Relaxed structures from a DFT study of interstitial O in amorphous In-Ga oxide (In:Ga = 1:1)

They can include metastable forms and reference structures, such as a clean host or a free molecule. Learned potentials proposed many of the starting structures, and made any amorphous part.

A periodic cell (Ga36In36O109, charge -2), relaxed in HSE06:
181
Lattice="13.3057 0 0 0 13.3057 0 0 0 13.3057" pbc="T T T"
In 10.975 12.926 0.006
In 8.687 6.247 0.055
O 11.601 10.869 0.088
O 10.207 7.695 0.297
O 5.243 2.588 0.408
O 2.154 5.928 0.446
In 0.536 1.652 0.542
O 7.974 4.233 0.676
Ga 11.806 4.107 0.837
In 5.988 8.342 0.757
O 6.707 6.405 0.918
O 6.073 10.398 0.917
Ga 9.128 2.817 0.981
In 2.894 7.653 1.081
Ga 7.855 0.05 1.196
Ga 3.627 2.805 1.347
O 12.582 5.697 1.306
Ga 2.219 11.019 1.292
O 12.068 0.609 1.45
O 9.421 12.484 1.397
In 12.891 9.658 1.528
O 1.79 9.256 1.616
O 9.322 9.639 1.81
O 7.989 1.733 1.872
O 13.293 3.234 1.921
O 10.498 3.538 1.947
In 1.176 5.041 1.982
O 0.545 11.386 2.069
O 1.238 0.746 2.33
O 4.529 7.978 2.326
O 6.439 13.005 2.276
O 9.224 6.284 2.404
O 3.45 11.824 2.428
O 4.018 1.412 2.502
O 2.884 3.98 2.549
Ga 9.885 8.011 2.494
In 7.121 5.305 2.618
O 11.779 8.238 2.603
Ga 12.794 12.728 2.633
In 6.06 1.811 2.721
Ga 9.682 11.211 2.692
In 5.523 11.237 2.836
O 5.572 3.902 2.984
Ga 2.818 0.167 3.125
O 11.406 11.434 3.287
O 1.032 6.647 3.407
In 13.13 2.091 3.681
O 8.242 3.911 3.714
In 10.12 4.689 3.741
O 6.211 9.402 3.729
Ga 12.59 7.111 3.811
Ga 4.047 4.345 3.951
O 8.338 11.334 3.952
Ga 5.088 7.79 4.076
O 11.933 5.46 4.196
O 6.556 6.631 4.233
O 12.686 0.164 4.308
O 9.284 8.501 4.27
O 3.73 6.136 4.36
O 6.845 1.534 4.643
Ga 7.796 9.634 4.592
O 11.443 2.927 4.791
O 5.732 12.153 4.82
O 2.52 0.315 4.903
O 0.988 3.242 4.905
Ga 2.095 6.675 4.946
Ga 11.494 12.061 5.117
In 7.666 13.008 5.051
Ga 7.589 3.087 5.223
O 3.916 3.297 5.423
O 12.097 7.99 5.388
O 10.055 13.291 5.359
O 9.072 5.645 5.617
O 1.588 8.372 5.589
Ga 10.444 8.723 5.716
Ga 10.559 1.682 5.818
In 12.87 4.434 5.84
Ga 7.263 5.985 5.793
O 4.453 8.322 5.761
O 10.49 10.544 5.828
O 2.986 11.093 5.904
In 2.347 2.098 6.106
O 6.546 4.315 6.082
Ga 2.981 9.351 6.227
O 8.983 2.569 6.27
O 1.048 5.915 6.26
O 7.828 9.742 6.403
O 12.786 11.714 6.388
In 4.55 12.367 6.422
In 1.411 12.478 6.486
O 0.654 1.13 6.946
In 0.11 7.741 7.02
O 7.867 12.815 7.105
O 11.624 5.611 7.167
Ga 9.842 5.975 7.223
In 4.848 3.818 7.269
O 9.723 7.843 7.258
In 9.24 11.302 7.276
O 3.139 0.167 7.418
O 6.864 6.887 7.37
O 11.181 2.005 7.563
O 3.815 5.652 7.67
In 4.677 7.48 7.782
O 5.34 1.909 7.932
O 0.121 3.88 7.923
Ga 7.669 8.677 7.93
O 2.861 3.001 8.041
O 2.958 8.81 8.03
Ga 12.962 2.065 8.115
O 12.259 9.084 8.165
O 1.139 11.036 8.151
Ga 12.551 10.986 8.164
O 5.573 11.874 8.213
In 9.355 2.758 8.316
O 5.849 9.038 8.448
In 2.061 4.868 8.533
O 9.087 4.881 8.569
O 10.888 11.721 8.557
Ga 6.916 13.174 8.733
O 8.882 9.958 8.844
Ga 12.315 5.385 8.867
O 0.565 6.473 8.865
O 7.831 1.629 9.025
In 3.638 1.181 9.142
O 6.017 4.22 9.11
In 10.445 8.462 9.244
Ga 2.091 9.94 9.232
In 7.229 5.795 9.443
Ga 5.247 10.504 9.372
Ga 6.215 2.434 9.556
O 8.174 7.707 9.614
O 13.01 1.373 9.799
O 10.996 6.507 9.754
O 5.614 0.555 10.017
O 3.537 10.69 10.13
O 8.042 12.591 10.074
O 12.063 4.126 10.206
O 2.885 6.644 10.332
In 9.755 11.446 10.342
O 13.038 11.622 10.302
O 9.858 2.728 10.394
O 5.753 7.03 10.477
Ga 1.194 7.221 10.529
O 1.031 9.029 10.454
O 2.342 13.273 10.55
O 1.752 4.073 10.653
Ga 0.503 13.231 10.668
In 10.031 4.851 10.763
O 4.075 2.332 10.894
Ga 6.981 8.379 10.91
O 6.229 10.074 10.876
O 10.825 9.581 10.996
In 8.548 1.074 11.208
In 11.566 1.873 11.271
O 10.481 13.254 11.3
O 6.888 2.52 11.398
Ga 0.139 4.402 11.407
O 8.043 5.343 11.433
Ga 4.263 6.642 11.51
Ga 3.166 11.905 11.545
O 0.077 6.223 11.601
In 12.833 10.13 11.648
Ga 3.141 3.608 11.772
In 5.354 1.093 12.116
O 4.503 4.878 12.104
O 8.71 11.106 12.194
O 13.064 0.529 12.277
O 4.724 12.426 12.331
In 6.635 11.385 12.434
In 6.411 4.149 12.608
O 7.709 8.298 12.596
O 12.691 3.245 12.657
O 7.244 0.124 12.763
O 10.642 5.16 12.762
O 4.305 7.92 12.825
O 1.995 11.328 12.807
O 9.858 1.783 12.949
In 12.028 6.879 13.043
O 13.069 8.636 13.04
In 9.7 9.585 12.996
O 2.378 2.72 13.277
